Crystal record: InBSCl4 (F-43m)

This crystal was modelled from InBSeF4 (F-43m; itself a randomly generated crystal) by replacing Se by S, then replacing F by Cl.

Method
Quantum ESPRESSO relaxed the cell in PBEsol, with GBRV 1.5 ultrasoft PBEsol pseudopotentials, cutoffs of 50 Ry for the orbitals and 400 Ry for the density, and Gaussian smearing of 0.1 eV. A copy was also relaxed with the machine-learned potential PET-MAD-S 1.6 and PBE (VASP).

Computing times, on virtual CPUs of a shared server
Method | k-points | One run
PBEsol (Quantum ESPRESSO) | 10×10×10 | 2 min on 4 CPUs
PBE (VASP) | 10×10×10 | not given
r2SCAN (VASP) | 10×10×10 | not given
PET-MAD-S 1.6 | n/a | under 1 s on 1 CPU
One run is the wall time to compute the 7-atom cell from scratch, at fixed geometry with those k-points, plus any analysis of its bands, orbitals and charges, which differs between methods.

A machine-learned potential finds that this structure, once disturbed, distorts and gains at least 449 meV per atom. The density of states is a broadened average over interpolated bands, and can be 20% or more from the value at the Fermi level itself. The formation energy's elemental references include the S8 molecule.

Structure
{"space_group": "F-43m (No. 216)", "abc_angstrom": [8.704, 8.704, 8.704], "angles": [90, 90, 90], "sites": [["B", "4d", 0.25, 0.25, 0.75], ["Cl", "16e", 0.1285, 0.1285, 0.8715], ["S", "4b", 0, 0, 0.5], ["In", "4c", 0.25, 0.25, 0.25]]}

Properties
Property | Method and value
Formation energy (eV/atom) | PBEsol gives −0.288, PET-MAD-S 1.6 gives −0.369
Volume per atom (Å³) | PBEsol gives 23.55, PET-MAD-S 1.6 gives 25.54, PBE gives 26.59
Density of states at E_F (states/eV per atom) | PBEsol gives 1.57, PBE gives 1.80
Highest phonon at Γ (cm⁻¹) | PET-MAD-S 1.6 gives 676

It has no band gap in PBEsol, and the states at the Fermi level are mainly S p.

Stability
At 0 K, local-orbital PBE in the program CP2K finds it unstable, with imaginary vibration at the zone centre (down to 79i cm⁻¹).